Relaxed structures from a DFT study of these cases:
- an O vacancy with added 2 F near the interface of amorphous HfO2 on amorphous In2O3
- an O vacancy near the interface of amorphous HfO2 on amorphous In2O3

They can include metastable forms and reference structures, such as a clean host or a free molecule. Learned potentials proposed many of the starting structures, and made any amorphous part.

A periodic cell (F2Hf40In52O157), relaxed in r2SCAN:
251
Lattice="11 0 0 0 11 0 0 0 26.2338" pbc="T T T"
O 10.891 9.48 0.003
O 9.538 7.12 0.239
Hf 7.728 8.128 0.2
Hf 5.616 5.464 0.327
O 5.848 9.453 0.252
O 0.011 4.564 0.427
In 1.841 5.676 0.516
O 3.926 6.434 0.499
In 9.854 0.227 0.635
O 1.075 0.829 0.569
O 7.75 0.852 0.738
O 2.732 3.672 0.999
O 2.793 9.66 1.103
In 5.741 0.334 1.391
In 4.319 8.275 1.395
In 0.774 2.91 1.459
O 3.794 1.266 1.594
O 6.528 7.154 1.615
O 8.691 9.304 1.65
O 9.917 1.964 1.919
In 10.753 8.291 1.875
In 7.954 2.873 2.046
O 1.53 7.187 2.041
O 5.598 4.595 2.11
In 2.128 0.142 2.436
O 6.129 2.011 2.621
In 4.208 3.062 2.699
O 1.034 4.701 2.944
O 8.291 4.736 3.022
O 0.211 10.158 3.047
O 5.637 10.156 3.215
O 1.376 1.925 3.313
In 7.497 9.191 3.311
In 6.512 5.943 3.439
O 4.278 7.472 3.361
In 10.188 5.309 3.636
In 2.38 6.378 3.756
O 10.133 7.444 3.761
In 10.283 1.376 3.952
O 8.26 2.026 4.096
O 3.506 4.489 4.193
O 7.222 7.571 4.46
O 2.692 10.539 4.462
In 6.412 0.962 4.56
O 4.39 2.015 4.626
In 1.59 3.545 4.724
O 10.447 3.371 4.813
In 4.201 9.018 4.834
O 8.055 10.446 4.855
In 0.785 9.526 5.001
O 2.223 7.972 5.205
O 6.45 5.014 5.391
In 8.321 3.6 5.522
O 1.305 5.526 5.608
In 8.995 7.524 5.611
O 10.718 0.412 5.729
O 9.27 5.495 5.678
In 4.84 3.719 5.818
In 3.317 0.821 6.069
O 5.341 10.805 6.093
O 6.726 2.434 6.247
O 1.831 2.355 6.45
O 4.704 7.799 6.498
O 10.411 8.862 6.512
In 8.933 10.461 6.705
In 2.668 6.716 6.969
F 3.295 9.813 6.982
In 10.766 5.009 7.063
In 6.083 6.339 7.116
O 7.661 7.846 7.167
O 4.217 5.168 7.268
O 4.223 2.307 7.431
In 0.175 1.646 7.535
O 9.611 3.174 7.461
In 5.436 9.379 7.841
In 6.026 1.349 7.862
F 1.52 10.919 7.889
O 7.317 10.691 8.119
O 1.585 4.965 8.156
O 10.005 0.123 8.405
O 10.132 6.518 8.383
In 2.985 3.553 8.537
O 7.285 5.178 8.615
O 1.725 7.662 8.565
In 0.278 9.138 8.625
O 4.586 0.035 9.081
In 8.256 7.194 9.084
O 5.879 7.728 9.057
O 1.474 2.142 9.375
In 8.675 3.521 9.379
O 6.607 2.392 9.599
O 9.497 8.884 9.722
In 2.588 0.364 9.803
In 0.777 6.025 9.754
O 10.444 4.366 10.01
In 8.541 10.827 10.004
O 4.019 4.135 10.208
In 6.001 4.493 10.157
O 1.293 9.922 10.461
O 9.293 1.825 10.653
In 5.53 0.89 10.896
O 6.598 10.053 10.903
In 0.321 2.865 11.109
In 5.629 8.04 11.131
O 7.867 7.338 11.172
O 3.523 7.43 11.245
O 7.792 4.285 11.314
O 0.411 7.157 11.445
O 3.564 1.159 11.472
O 1.653 4.751 11.548
O 5.696 5.927 11.687
In 9.643 8.281 11.824
In 1.954 8.575 11.914
In 3.644 5.42 11.971
O 8.994 10.3 12.063
O 6.701 1.238 12.527
In 8.258 2.617 12.453
O 0.916 1.575 12.75
In 7.606 5.904 12.731
O 10.213 3.684 12.89
In 0.171 5.521 12.934
In 2.988 2.311 13.136
O 4.467 3.722 13.127
O 5.817 8.651 13.188
In 7.14 10.276 13.202
O 0.18 9.042 13.297
O 9.454 6.798 13.403
In 10.438 10.982 13.36
O 3.115 9.088 13.563
O 9.246 1.582 14.032
O 7.206 3.524 14.201
O 1.614 3.894 14.214
O 3.943 6.103 14.15
O 3.624 1.037 14.646
Hf 0.1 2.652 14.616
O 6.661 6.059 14.574
O 0.754 6.42 14.733
Hf 4.523 8.098 14.716
O 8.745 9.317 14.666
Hf 5.394 4.335 14.819
In 2.234 10.445 14.837
O 6.878 0.361 15.146
O 0.48 0.547 15.149
Hf 10.425 8.037 15.133
Hf 2.417 5.519 15.52
Hf 7.923 2.217 15.628
O 9.681 3.651 15.663
O 1.196 8.825 15.711
O 6.174 8.45 15.848
O 3.586 3.875 15.932
O 3.855 9.759 16.089
Hf 4.92 0.629 16.207
O 5.891 2.614 16.269
O 9.214 6.545 16.259
O 3.338 7.182 16.337
Hf 7.139 6.853 16.451
Hf 8.073 10.078 16.475
O 9.127 0.839 16.595
O 0.891 2.454 16.607
O 5.697 5.372 16.719
O 10.042 9.374 16.888
Hf 9.39 4.756 17.296
Hf 0.082 0.773 17.405
O 1.726 5.066 17.367
Hf 2.272 8.533 17.38
O 8.037 3.243 17.482
O 6.253 10.734 17.487
O 3.664 1.183 17.643
Hf 2.566 3.135 17.652
O 7.837 8.38 17.757
O 1.52 10.428 17.862
Hf 6.239 3.997 18.01
O 0.658 7.494 18.123
O 7.649 5.628 18.248
O 4.395 3.46 18.555
O 10.604 4.462 18.793
Hf 9.919 8.626 18.803
O 8.491 10.382 18.819
O 10.076 1.568 19.041
O 1.493 1.68 18.957
Hf 6.579 9.677 19.122
O 3.163 9.051 19.195
Hf 2.924 0.159 19.372
Hf 1.209 5.834 19.365
O 5.842 7.838 19.356
O 2.129 3.9 19.637
O 3.149 6.277 19.562
O 9.066 7.192 19.895
O 4.965 10.709 19.916
Hf 0.239 2.933 20.136
O 6.139 4.463 20.087
Hf 7.152 6.4 20.211
O 10.517 9.899 20.235
Hf 8.947 0.596 20.43
Hf 4.096 3.667 20.527
Hf 4.035 7.677 20.495
O 7.211 1.791 20.591
O 0.519 7.412 20.645
O 3.677 1.702 20.778
O 7.196 10.234 21.057
O 0.291 4.906 21.188
O 1.936 10.754 21.211
O 9.587 2.485 21.347
O 8.438 5.127 21.282
Hf 5.631 0.768 21.535
O 5.488 6.654 21.495
Hf 0.86 9.094 21.716
Hf 7.46 3.48 21.831
Hf 9.912 6.522 21.831
O 1.097 2.465 21.994
O 3.203 4.716 21.985
O 7.811 7.586 21.987
O 2.8 8.066 22.032
O 5.38 2.843 22.15
O 9.342 0.113 22.373
O 10.027 8.516 22.625
O 4.268 10.921 22.731
Hf 2.48 1.057 22.824
Hf 8.06 9.549 22.88
Hf 1.326 4.437 23.021
O 6.47 4.775 23.19
O 0.672 6.455 23.201
Hf 10.241 1.783 23.291
Hf 6.492 6.796 23.366
O 6.799 0.309 23.518
O 8.215 2.757 23.512
Hf 4.454 4.385 23.616
O 6.175 8.824 23.635
O 0.826 0.595 23.83
O 3.004 2.813 23.817
O 1.172 9.038 23.803
O 9.237 6.268 23.881
O 4.569 6.427 23.946
O 10.762 3.654 24.011
Hf 2.643 7.308 23.989
O 2.509 5.22 24.514
Hf 5.048 10.298 24.535
Hf 10.492 7.864 24.666
O 8.603 9.002 24.789
O 3.156 0.421 24.868
O 3.542 8.904 24.902
O 9.38 1.115 25.025
Hf 7.452 1.76 25.11
In 9.424 4.767 25.351
O 6.915 6.539 25.396
O 4.999 3.868 25.505
Hf 1.797 10.077 25.55
O 5.504 1.117 25.586
O 1.3 7.375 25.59
In 3.554 2.232 25.881
O 7.855 3.598 26.19

A periodic cell (F2Hf40In52O157, charge +2), relaxed in r2SCAN:
251
Lattice="11 0 0 0 11 0 0 0 26.2338" pbc="T T T"
O 10.931 9.518 0.018
Hf 5.383 5.5 0.144
Hf 7.764 8.218 0.247
O 9.546 7.21 0.295
O 5.854 9.525 0.256
O 1.144 0.886 0.534
O 10.968 4.598 0.474
In 9.839 0.237 0.612
O 3.794 6.56 0.577
O 7.755 0.892 0.731
In 1.732 5.773 0.781
O 2.75 3.747 0.98
O 2.821 9.746 1.114
In 5.763 0.415 1.383
In 0.813 2.909 1.366
In 4.356 8.38 1.435
O 3.829 1.348 1.593
O 8.717 9.446 1.699
O 9.97 1.979 1.849
O 6.615 7.548 1.877
In 10.707 8.444 1.935
In 8.017 2.89 1.977
O 5.578 4.766 1.978
O 1.473 7.399 2.187
In 2.177 0.225 2.439
O 6.16 2.139 2.58
In 4.247 3.184 2.655
O 8.362 4.778 2.9
O 1.117 4.899 2.915
O 0.247 10.296 3.121
O 1.438 2.044 3.282
In 6.652 5.958 3.32
In 7.426 9.115 3.331
O 5.652 10.285 3.267
O 4.234 7.643 3.417
In 10.213 5.394 3.575
O 9.914 7.499 3.689
In 10.357 1.428 3.877
In 2.405 6.563 3.853
O 8.334 2.037 4.041
O 3.546 4.606 4.189
In 6.453 1.039 4.512
O 2.725 10.683 4.524
O 4.469 2.131 4.588
O 10.487 3.466 4.674
In 1.614 3.692 4.685
O 7.087 7.537 4.653
In 4.275 9.191 4.844
O 7.944 10.413 4.913
In 0.866 9.697 5.079
O 6.586 4.985 5.257
O 2.29 8.15 5.354
In 8.44 3.62 5.499
In 9.028 7.593 5.613
O 10.733 0.527 5.721
O 1.365 5.647 5.657
O 9.36 5.568 5.721
In 4.903 3.868 5.768
In 3.337 1.054 6.034
O 6.835 2.426 6.183
O 5.141 10.85 6.195
O 1.846 2.546 6.473
O 10.435 8.931 6.471
O 4.707 8.123 6.648
In 6.223 6.593 6.694
In 8.972 10.547 6.676
In 2.808 6.806 7.026
In 10.851 5.161 7.164
O 4.478 5.438 7.182
O 7.706 8.046 7.199
O 4.317 2.539 7.345
O 9.706 3.261 7.424
In 0.236 1.681 7.508
F 2.086 10.865 7.506
In 6.088 1.5 7.839
In 5.617 9.568 7.952
O 7.415 10.858 8.143
O 1.791 5.053 8.182
O 10.188 0.093 8.359
O 7.415 5.391 8.484
O 10.275 6.742 8.466
In 2.915 3.417 8.554
O 1.876 7.76 8.605
In 0.18 8.947 8.596
O 4.633 0.341 9.008
In 8.22 7.323 9.121
O 1.489 1.997 9.317
In 8.75 3.676 9.348
O 6.012 8.056 9.281
O 6.703 2.694 9.46
In 2.64 0.156 9.806
In 1.037 6.054 9.833
O 9.419 8.992 9.754
O 10.611 4.38 9.869
In 6.04 4.772 9.891
In 8.718 10.995 9.987
O 4.223 3.793 10.183
O 1.122 9.894 10.387
O 9.361 1.927 10.627
In 5.195 1.771 10.76
O 6.711 0.181 10.924
F 3.813 9.598 10.89
In 0.378 2.829 11.071
In 5.192 7.952 11.148
O 3.218 7.015 11.158
O 7.882 7.376 11.208
O 7.791 4.349 11.263
O 3.355 1.299 11.449
O 1.676 4.59 11.542
O 0.386 7.109 11.461
O 5.627 5.901 11.599
In 9.661 8.28 11.828
In 1.965 8.566 11.81
In 3.662 5.16 12.022
O 8.889 10.268 12.091
O 6.75 1.029 12.196
In 8.325 2.681 12.411
In 7.585 5.958 12.677
O 0.816 1.52 12.766
O 10.221 3.673 12.861
In 0.169 5.498 12.92
O 4.505 3.501 13.086
O 5.759 8.62 13.06
In 2.87 2.227 13.254
O 0.205 9.029 13.29
In 7.164 10.1 13.345
O 9.47 6.794 13.428
In 10.387 10.921 13.39
O 3.072 8.871 13.553
O 9.207 1.542 13.993
O 7.107 3.243 14.096
O 1.6 3.807 14.215
O 4.003 5.944 14.154
O 6.741 5.848 14.546
O 3.596 0.874 14.626
Hf 0.055 2.59 14.619
O 0.77 6.325 14.74
Hf 4.482 7.991 14.734
O 8.765 9.264 14.671
Hf 5.401 4.198 14.816
In 2.195 10.29 14.796
O 6.858 0.28 15.093
Hf 10.429 7.939 15.14
O 0.482 0.479 15.16
Hf 2.428 5.421 15.53
Hf 7.919 2.129 15.636
O 9.606 3.586 15.633
O 6.224 8.341 15.69
O 1.192 8.721 15.742
O 3.578 3.747 15.893
O 3.855 9.643 16.07
Hf 4.889 0.535 16.209
O 5.893 2.523 16.268
O 9.219 6.459 16.261
O 3.349 7.099 16.313
Hf 7.157 6.754 16.427
Hf 8.077 9.984 16.503
O 9.128 0.747 16.57
O 0.848 2.413 16.603
O 5.706 5.279 16.686
O 10.016 9.24 16.901
Hf 9.374 4.672 17.311
Hf 0.096 0.701 17.401
O 1.767 4.993 17.372
Hf 2.289 8.45 17.414
O 6.246 10.632 17.449
O 8.028 3.154 17.498
O 3.642 1.094 17.626
Hf 2.557 3.044 17.654
O 7.748 8.288 17.733
O 1.517 10.329 17.877
Hf 6.242 3.932 18.021
O 7.646 5.558 18.245
O 0.683 7.415 18.151
O 4.393 3.381 18.534
O 10.616 4.4 18.785
Hf 9.955 8.549 18.845
O 8.487 10.284 18.801
O 1.491 1.599 18.938
O 10.074 1.497 19.017
Hf 6.563 9.6 19.125
O 3.173 8.961 19.239
Hf 2.921 0.072 19.395
Hf 1.219 5.764 19.392
O 5.822 7.775 19.437
O 2.127 3.818 19.627
O 3.161 6.203 19.591
O 9.05 7.139 19.898
O 4.972 10.679 19.881
Hf 0.236 2.865 20.128
O 6.118 4.431 20.082
Hf 7.135 6.351 20.254
O 10.523 9.842 20.252
Hf 8.94 0.534 20.409
Hf 4.087 3.599 20.506
O 7.21 1.738 20.563
Hf 4.032 7.579 20.582
O 0.507 7.363 20.67
O 3.658 1.635 20.785
O 7.193 10.176 21.042
O 0.302 4.86 21.182
O 1.942 10.673 21.218
O 9.585 2.429 21.316
O 8.439 5.077 21.295
Hf 5.636 0.713 21.523
O 5.497 6.593 21.617
Hf 7.468 3.419 21.816
Hf 0.864 9.031 21.764
O 3.211 4.675 21.941
Hf 9.895 6.485 21.858
O 1.086 2.404 21.986
O 7.823 7.542 21.992
O 5.384 2.8 22.125
O 2.783 7.948 22.116
O 9.341 0.068 22.35
O 10.025 8.479 22.655
O 4.273 10.843 22.704
Hf 2.502 1.015 22.808
Hf 8.057 9.515 22.883
Hf 1.326 4.4 23.02
O 6.512 4.707 23.227
Hf 10.254 1.722 23.266
O 0.545 6.37 23.278
O 6.792 0.26 23.475
O 8.245 2.694 23.471
Hf 6.636 6.713 23.473
Hf 4.46 4.351 23.555
O 6.215 8.749 23.689
O 0.847 0.522 23.815
O 2.993 2.788 23.788
O 9.064 6.267 23.921
O 1.182 8.959 23.857
O 10.776 3.592 24.023
Hf 2.667 7.264 24.105
O 4.697 6.33 24.186
O 2.556 5.199 24.425
Hf 5.074 10.271 24.529
Hf 10.485 7.847 24.714
O 3.189 0.412 24.831
O 8.629 9.038 24.811
O 3.558 8.889 24.948
O 9.381 1.057 24.989
Hf 7.459 1.742 25.081
In 9.438 4.712 25.312
O 5.516 1.11 25.547
O 4.971 3.804 25.457
Hf 1.817 10.106 25.544
O 6.895 6.577 25.595
O 1.275 7.294 25.64
In 3.532 2.224 25.861
O 7.907 3.535 26.122

A periodic cell (F2Hf40In52O157, charge +1, net moment 1 μB), relaxed in r2SCAN:
251
Lattice="11 0 0 0 11 0 0 0 26.2338" pbc="T T T"
O 10.906 9.51 -0.001
Hf 7.741 8.145 0.199
Hf 5.606 5.493 0.304
O 9.548 7.166 0.26
O 5.848 9.481 0.266
O 10.999 4.588 0.427
O 3.91 6.453 0.501
In 9.859 0.25 0.626
O 1.088 0.867 0.56
In 1.827 5.701 0.55
O 7.758 0.878 0.736
O 2.739 3.699 0.991
O 2.787 9.708 1.101
In 5.747 0.372 1.381
In 0.785 2.93 1.426
In 4.295 8.307 1.353
O 3.804 1.301 1.591
O 6.538 7.179 1.608
O 8.693 9.353 1.651
O 9.934 1.995 1.897
In 10.754 8.336 1.862
In 7.968 2.887 2.034
O 1.544 7.262 2.05
O 5.604 4.634 2.093
In 2.139 0.186 2.432
O 6.136 2.052 2.612
In 4.211 3.114 2.676
O 1.054 4.78 2.917
O 8.285 4.729 3.09
O 0.218 10.212 3.055
O 5.644 10.227 3.242
O 1.406 1.983 3.308
O 4.286 7.54 3.345
In 7.503 9.243 3.305
In 6.521 5.983 3.414
In 10.198 5.36 3.62
O 10.089 7.481 3.727
In 2.396 6.46 3.76
In 10.322 1.432 3.925
O 8.288 2.011 4.083
O 3.512 4.564 4.184
O 7.174 7.629 4.464
O 2.694 10.596 4.506
In 6.39 1.01 4.551
O 4.406 2.096 4.604
In 1.588 3.636 4.699
O 10.452 3.433 4.76
In 4.268 9.099 4.788
O 7.941 10.459 4.924
In 0.809 9.573 4.995
O 2.272 8.057 5.235
O 6.461 5.101 5.386
In 8.338 3.648 5.459
O 1.297 5.602 5.609
In 8.97 7.562 5.581
O 10.758 0.47 5.715
O 9.29 5.542 5.71
In 4.843 3.827 5.798
In 3.286 0.972 6.028
O 5.125 10.79 6.131
O 6.725 2.482 6.185
O 1.818 2.479 6.45
O 10.397 8.889 6.455
O 4.655 8.036 6.592
In 9.008 10.55 6.662
In 2.684 6.743 6.958
In 10.781 5.05 7.103
In 6.066 6.475 7.058
O 4.271 5.309 7.247
O 7.659 7.945 7.16
O 4.244 2.445 7.379
O 9.641 3.185 7.443
In 0.236 1.666 7.541
F 2.074 10.825 7.55
In 6.037 1.485 7.852
In 5.684 9.472 7.865
O 7.415 10.86 8.049
O 1.636 4.976 8.159
O 10.191 0.063 8.382
O 10.205 6.612 8.416
O 1.762 7.725 8.509
In 2.941 3.484 8.591
O 7.321 5.253 8.583
In 0.185 9.024 8.593
O 4.68 0.137 8.958
In 8.269 7.207 9.075
O 5.948 7.771 9.057
O 1.506 1.997 9.343
In 8.671 3.579 9.36
O 6.64 2.522 9.569
O 9.414 8.918 9.714
In 2.683 0.148 9.778
In 0.894 6.03 9.791
O 10.501 4.342 9.948
In 8.619 10.9 9.987
In 5.984 4.652 10.095
O 4.068 4.016 10.224
O 1.177 9.887 10.377
O 9.275 1.88 10.623
F 3.829 9.227 10.79
O 6.681 10.217 10.804
In 5.543 1.013 10.859
O 2.766 6.774 10.934
In 0.304 2.786 11.079
In 5.758 8.251 11.08
O 7.825 7.376 11.177
O 7.718 4.395 11.345
O 3.56 1.162 11.39
O 0.255 7.12 11.436
O 1.601 4.654 11.591
O 5.516 6.118 11.604
In 9.591 8.318 11.844
In 1.92 8.541 11.818
In 3.64 5.177 12.038
O 9.006 10.343 12.058
O 6.689 1.34 12.522
In 8.25 2.713 12.468
O 0.899 1.536 12.741
In 7.468 6.003 12.757
O 10.208 3.656 12.865
In 0.062 5.524 12.912
In 2.973 2.19 13.122
O 4.513 3.57 13.149
O 5.858 8.739 13.145
In 7.149 10.39 13.188
O 0.22 9.016 13.285
O 9.359 6.826 13.429
O 3.117 8.79 13.509
In 10.363 10.905 13.498
O 9.226 1.592 14.024
O 3.874 5.979 14.091
O 1.639 3.829 14.206
O 7.243 3.62 14.264
O 6.411 6.184 14.545
O 3.637 0.886 14.577
Hf 0.126 2.608 14.603
O 8.832 9.403 14.626
O 0.689 6.343 14.732
Hf 4.633 7.949 14.667
In 2.263 10.275 14.719
Hf 5.363 4.281 14.86
O 6.892 0.35 15.139
O 0.553 0.499 15.147
Hf 10.419 7.998 15.136
Hf 2.378 5.468 15.497
Hf 7.94 2.199 15.632
O 9.713 3.617 15.666
O 1.205 8.757 15.704
O 6.272 8.473 15.808
O 3.583 3.833 15.935
O 3.878 9.666 16.036
Hf 4.915 0.551 16.185
O 9.155 6.498 16.224
O 5.897 2.569 16.259
O 3.384 7.112 16.284
Hf 7.139 6.84 16.501
Hf 8.079 10.039 16.475
O 9.158 0.796 16.573
O 0.911 2.426 16.596
O 5.737 5.312 16.731
O 10.021 9.262 16.876
Hf 9.398 4.718 17.291
Hf 2.331 8.491 17.346
Hf 0.121 0.75 17.397
O 1.737 5.029 17.362
O 8.061 3.197 17.492
O 6.259 10.699 17.478
O 3.662 1.125 17.609
Hf 2.581 3.1 17.654
O 7.82 8.341 17.779
O 1.51 10.362 17.875
Hf 6.266 3.944 18.034
O 0.699 7.457 18.1
O 7.667 5.588 18.268
O 4.416 3.401 18.555
O 10.617 4.441 18.785
Hf 9.977 8.595 18.828
O 8.512 10.352 18.8
O 1.514 1.647 18.945
O 10.098 1.547 19.026
Hf 6.595 9.653 19.124
O 3.201 9.018 19.168
Hf 2.937 0.122 19.365
Hf 1.226 5.812 19.351
O 5.846 7.816 19.358
O 2.144 3.873 19.63
O 3.167 6.249 19.553
O 9.077 7.181 19.896
O 4.978 10.695 19.909
Hf 0.252 2.914 20.126
O 6.142 4.448 20.093
Hf 7.162 6.387 20.217
O 10.53 9.899 20.245
Hf 8.963 0.58 20.413
Hf 4.105 3.645 20.525
Hf 4.042 7.651 20.497
O 7.223 1.784 20.578
O 0.516 7.42 20.611
O 3.684 1.68 20.78
O 7.213 10.226 21.048
O 0.306 4.901 21.176
O 1.956 10.73 21.204
O 9.601 2.471 21.334
O 8.45 5.117 21.286
Hf 5.645 0.758 21.526
O 5.497 6.643 21.503
Hf 0.875 9.081 21.722
Hf 7.47 3.47 21.827
Hf 9.926 6.514 21.828
O 1.11 2.452 21.985
O 3.22 4.713 21.974
O 7.822 7.58 21.985
O 2.806 8.049 22.034
O 5.392 2.831 22.148
O 9.352 0.109 22.365
O 10.037 8.509 22.624
O 4.282 10.908 22.724
Hf 2.502 1.054 22.809
Hf 8.074 9.547 22.875
Hf 1.345 4.436 23.01
O 6.483 4.771 23.191
O 0.686 6.456 23.183
Hf 10.26 1.772 23.276
Hf 6.507 6.795 23.368
O 6.812 0.312 23.509
O 8.242 2.769 23.51
Hf 4.465 4.388 23.609
O 6.189 8.824 23.642
O 0.848 0.584 23.824
O 3.014 2.816 23.805
O 1.183 9.03 23.808
O 9.252 6.268 23.888
O 10.789 3.641 24.004
O 4.587 6.426 23.967
Hf 2.65 7.304 24
O 2.519 5.221 24.502
Hf 5.06 10.304 24.531
Hf 10.498 7.866 24.669
O 8.618 9.012 24.786
O 3.176 0.434 24.856
O 3.547 8.91 24.921
O 9.39 1.113 25.012
Hf 7.464 1.763 25.096
In 9.434 4.734 25.313
O 6.93 6.555 25.398
O 5.004 3.88 25.505
Hf 1.8 10.109 25.529
O 5.515 1.13 25.573
O 1.294 7.362 25.592
In 3.561 2.248 25.869
O 7.869 3.6 26.184

A periodic cell (F2Hf40In52O157), relaxed in r2SCAN:
251
Lattice="11 0 0 0 11 0 0 0 26.2338" pbc="T T T"
O 10.906 9.528 0.018
Hf 7.72 8.205 0.208
O 5.865 9.536 0.23
Hf 5.473 5.591 0.272
O 9.53 7.199 0.276
O 10.986 4.617 0.414
In 9.857 0.273 0.627
O 1.089 0.884 0.565
O 3.823 6.583 0.588
O 7.754 0.894 0.735
In 1.764 5.774 0.703
O 2.72 3.748 0.994
O 2.82 9.732 1.124
In 5.743 0.425 1.367
In 0.77 2.956 1.418
In 4.376 8.399 1.517
O 3.793 1.344 1.583
O 6.467 7.334 1.676
O 8.684 9.387 1.66
O 9.922 2.022 1.884
In 10.7 8.389 1.913
In 7.963 2.938 2.028
O 5.567 4.729 2.06
O 1.489 7.351 2.172
In 2.143 0.211 2.449
O 6.12 2.117 2.592
In 4.194 3.185 2.647
O 1.022 4.829 2.883
O 8.26 4.793 3.058
O 0.204 10.25 3.072
O 5.621 10.215 3.155
O 1.385 2.011 3.298
In 7.476 9.229 3.309
In 6.497 6.026 3.433
O 4.271 7.597 3.49
In 10.173 5.403 3.643
O 9.997 7.517 3.758
In 10.298 1.457 3.915
In 2.384 6.532 3.856
O 8.267 2.056 4.065
O 3.477 4.63 4.163
In 6.358 1.041 4.523
O 7.129 7.662 4.534
O 2.678 10.601 4.505
O 4.347 2.173 4.551
O 10.433 3.467 4.73
In 1.57 3.675 4.676
O 7.95 10.503 4.864
In 4.297 9.145 4.956
In 0.802 9.601 5.018
O 6.442 5.131 5.394
O 2.276 8.104 5.374
In 8.302 3.659 5.474
O 1.243 5.634 5.601
O 10.737 0.478 5.696
O 9.259 5.541 5.731
In 8.918 7.559 5.655
In 4.817 3.861 5.773
In 3.267 1.02 5.988
O 5.126 10.912 6.027
O 6.679 2.506 6.16
O 1.779 2.499 6.42
O 10.383 8.883 6.46
In 8.995 10.554 6.624
O 4.696 8.159 6.789
In 2.638 6.766 7.048
In 10.747 5.001 7.112
In 6.018 6.467 7.134
O 4.21 5.349 7.172
O 7.636 7.922 7.279
O 4.215 2.484 7.353
O 9.614 3.114 7.387
In 0.228 1.624 7.524
F 1.999 10.849 7.509
In 5.979 1.434 7.787
O 7.421 10.87 7.975
O 1.615 4.988 8.144
In 5.815 9.377 8.23
O 10.181 0.01 8.369
O 10.191 6.582 8.412
In 2.919 3.489 8.586
O 7.336 5.121 8.569
In 0.175 9.002 8.608
O 1.759 7.698 8.659
O 4.592 0.116 8.841
In 8.251 7.078 9.159
O 5.911 7.468 9.168
O 1.466 2.013 9.306
In 8.644 3.425 9.316
O 6.617 2.378 9.56
O 9.439 8.834 9.743
In 2.628 0.203 9.754
O 10.467 4.264 9.838
In 0.819 5.969 9.801
In 8.584 10.787 9.965
O 4.037 4.2 10.124
In 6.029 4.496 10.126
O 1.166 9.916 10.406
O 6.606 9.922 10.367
O 9.304 1.741 10.62
In 5.475 0.676 10.805
F 3.929 9.699 10.958
In 0.295 2.813 11.064
O 3.566 1.368 11.246
O 7.892 7.253 11.235
In 5.487 7.926 11.176
O 7.823 4.203 11.284
O 3.431 7.159 11.27
O 1.611 4.619 11.506
O 0.435 7.111 11.471
O 5.712 5.819 11.764
In 9.659 8.223 11.844
In 2.045 8.57 11.777
In 3.637 5.246 11.986
O 8.919 10.22 12.075
O 6.7 1 12.402
In 8.188 2.498 12.401
O 0.913 1.528 12.711
In 7.652 5.798 12.742
O 10.197 3.632 12.846
In 0.199 5.461 12.96
In 2.986 2.195 13.068
O 5.784 8.653 13.15
O 4.431 3.63 13.159
O 0.159 9.026 13.311
In 7.178 10.177 13.346
In 10.442 10.961 13.286
O 9.489 6.743 13.44
O 3.047 8.949 13.579
O 9.223 1.529 13.995
O 7.155 3.408 14.13
O 1.584 3.88 14.208
O 4.004 6.023 14.211
O 3.62 0.939 14.589
Hf 0.084 2.618 14.591
O 6.758 5.948 14.608
Hf 4.482 8.043 14.725
O 8.699 9.24 14.729
Hf 5.383 4.293 14.825
O 0.773 6.394 14.751
In 2.197 10.366 14.809
O 0.472 0.519 15.118
Hf 10.43 7.994 15.129
O 6.874 0.343 15.164
Hf 2.419 5.478 15.538
Hf 7.918 2.202 15.616
O 9.66 3.627 15.634
O 6.143 8.387 15.824
O 1.174 8.791 15.753
O 3.57 3.82 15.941
O 3.829 9.725 16.09
Hf 4.892 0.591 16.199
O 5.887 2.593 16.265
O 9.24 6.529 16.293
O 3.317 7.16 16.342
Hf 7.145 6.822 16.447
Hf 8.079 10.073 16.521
O 9.126 0.836 16.588
O 0.875 2.427 16.597
O 5.681 5.353 16.726
O 10.05 9.402 16.927
Hf 9.394 4.729 17.291
Hf 0.08 0.738 17.394
O 1.728 5.043 17.383
Hf 2.275 8.515 17.409
O 8.028 3.23 17.47
O 6.222 10.689 17.479
O 3.652 1.159 17.631
Hf 2.555 3.105 17.657
O 7.822 8.362 17.766
O 1.53 10.406 17.882
Hf 6.233 3.983 18.015
O 0.659 7.483 18.161
O 7.65 5.608 18.253
O 4.391 3.432 18.562
O 10.602 4.444 18.799
Hf 9.921 8.611 18.817
O 8.462 10.379 18.821
O 10.082 1.544 19.033
O 1.494 1.661 18.959
Hf 6.556 9.664 19.136
O 3.169 9.025 19.236
Hf 2.919 0.141 19.388
Hf 1.204 5.82 19.389
O 5.83 7.826 19.405
O 2.124 3.883 19.648
O 3.149 6.256 19.59
O 9.075 7.167 19.902
O 4.962 10.728 19.909
Hf 0.239 2.918 20.135
O 6.129 4.469 20.09
Hf 7.151 6.395 20.222
O 10.504 9.882 20.248
Hf 8.939 0.594 20.423
Hf 4.088 3.662 20.531
O 7.207 1.794 20.585
Hf 4.029 7.644 20.551
O 0.53 7.405 20.686
O 3.66 1.698 20.798
O 7.183 10.235 21.06
O 0.291 4.908 21.196
O 1.934 10.738 21.223
O 9.585 2.481 21.333
O 8.427 5.131 21.31
Hf 5.629 0.771 21.539
O 5.495 6.639 21.562
Hf 7.454 3.477 21.833
Hf 0.86 9.086 21.75
Hf 9.904 6.53 21.851
O 1.093 2.462 22
O 3.211 4.73 21.983
O 7.816 7.602 21.98
O 5.38 2.847 22.15
O 2.798 8.028 22.093
O 9.341 0.117 22.364
O 10.026 8.524 22.649
O 4.267 10.912 22.726
Hf 2.491 1.063 22.823
Hf 8.056 9.56 22.88
Hf 1.328 4.451 23.033
O 6.485 4.762 23.227
Hf 10.252 1.777 23.277
O 0.606 6.438 23.264
Hf 6.569 6.779 23.409
O 6.797 0.31 23.504
O 8.233 2.756 23.498
Hf 4.454 4.408 23.619
O 6.191 8.812 23.66
O 0.835 0.582 23.824
O 3 2.831 23.816
O 1.172 9.02 23.843
O 9.141 6.3 23.896
O 10.763 3.649 24.011
O 4.639 6.421 24.095
Hf 2.655 7.309 24.068
O 2.531 5.24 24.486
Hf 5.059 10.309 24.54
Hf 10.485 7.881 24.701
O 8.61 9.044 24.8
O 3.166 0.447 24.864
O 3.545 8.934 24.92
O 9.386 1.107 25.005
Hf 7.463 1.775 25.102
In 9.416 4.761 25.313
O 4.966 3.919 25.531
O 6.922 6.576 25.474
O 5.504 1.169 25.555
O 1.284 7.371 25.641
Hf 1.812 10.111 25.562
In 3.538 2.272 25.873
O 7.896 3.579 26.166
